Relaxed structures: LiRaAgAs2

In LiRaAgAs2, a fraction x of the Li atoms was replaced by Na. Every composition used one cell of 10 atoms with 2 of these sites, and the atoms and the lattice relaxed.

LiRaAgAs2 (F222), relaxed in r2SCAN (our DFT code):
{"group": "F222", "cell": {"a": 6.623, "b": 6.625, "c": 10.812}, "sites": [["Ag", "4b", 0, 0, 0.5], ["As", "8h", 0.25, 0.25, 0.6306], ["Li", "4a", 0, 0, 0], ["Ra", "4c", 0.25, 0.25, 0.25]]}

LiRaAgAs2 (F222), relaxed in PBEsol (our DFT code):
{"group": "F222", "cell": {"a": 6.523, "b": 6.526, "c": 10.697}, "sites": [["Ag", "4b", 0, 0, 0.5], ["As", "8h", 0.25, 0.25, 0.6291], ["Li", "4a", 0, 0, 0], ["Ra", "4c", 0.25, 0.25, 0.25]]}

LiRaAgAs2 (F222), relaxed in SCAN+rVV10 (VASP):
{"group": "F222", "cell": {"a": 6.56, "b": 6.573, "c": 10.742}, "sites": [["Ag", "4b", 0, 0, 0.5], ["As", "8h", 0.25, 0.25, 0.1292], ["Li", "4a", 0, 0, 0], ["Ra", "4d", 0.25, 0.25, 0.75]]}

LiRaAgAs2 (F222), relaxed in HSE06 (our DFT code):
{"group": "F222", "cell": {"a": 6.612, "b": 6.613, "c": 10.802}, "sites": [["Ag", "4b", 0, 0, 0.5], ["As", "8h", 0.25, 0.25, 0.6318], ["Li", "4a", 0, 0, 0], ["Ra", "4c", 0.25, 0.25, 0.25]]}

NaLiRa2Ag2As4 (C222), relaxed in PBEsol (our DFT code):
{"group": "C222", "cell": {"a": 6.595, "b": 10.868, "c": 6.597}, "sites": [["Ag", "2b", 0, 0.5, 0], ["Ag", "2d", 0, 0, 0.5], ["As", "8l", 0.2397, 0.3676, 0.7379], ["Li", "2c", 0, 0.5, 0.5], ["Na", "2a", 0, 0, 0], ["Ra", "4k", 0.25, 0.25, 0.2501]]}

NaLiRa2Ag2As4 (C222), relaxed in SCAN+rVV10 (VASP):
{"group": "C222", "cell": {"a": 6.616, "b": 10.93, "c": 6.648}, "sites": [["Ag", "2b", 0, 0.5, 0], ["Ag", "2d", 0, 0, 0.5], ["As", "8l", 0.2408, 0.3675, 0.7389], ["Li", "2c", 0, 0.5, 0.5], ["Na", "2a", 0, 0, 0], ["Ra", "4k", 0.25, 0.25, 0.2504]]}

NaLiRa2Ag2As4 (C222), relaxed in HSE06 (our DFT code):
{"group": "C222", "cell": {"a": 6.672, "b": 11.022, "c": 6.682}, "sites": [["Ag", "2b", 0, 0.5, 0], ["Ag", "2d", 0, 0, 0.5], ["As", "8l", 0.2407, 0.3652, 0.7386], ["Li", "2c", 0, 0.5, 0.5], ["Na", "2a", 0, 0, 0], ["Ra", "4k", 0.25, 0.25, 0.2512]]}

NaRaAgAs2 (F222), relaxed in r2SCAN (our DFT code):
{"group": "F222", "cell": {"a": 6.715, "b": 6.716, "c": 11.377}, "sites": [["Ag", "4b", 0, 0, 0.5], ["As", "8h", 0.25, 0.25, 0.6383], ["Na", "4a", 0, 0, 0], ["Ra", "4c", 0.25, 0.25, 0.25]]}

NaRaAgAs2 (F222), relaxed in PBEsol (our DFT code):
{"group": "F222", "cell": {"a": 6.629, "b": 6.631, "c": 11.241}, "sites": [["Ag", "4b", 0, 0, 0.5], ["As", "8h", 0.25, 0.25, 0.6373], ["Na", "4a", 0, 0, 0], ["Ra", "4c", 0.25, 0.25, 0.25]]}

NaRaAgAs2 (F222), relaxed in HSE06 (our DFT code):
{"group": "F222", "cell": {"a": 6.709, "b": 6.711, "c": 11.416}, "sites": [["Ag", "4b", 0, 0, 0.5], ["As", "8h", 0.25, 0.25, 0.6393], ["Na", "4a", 0, 0, 0], ["Ra", "4c", 0.25, 0.25, 0.25]]}
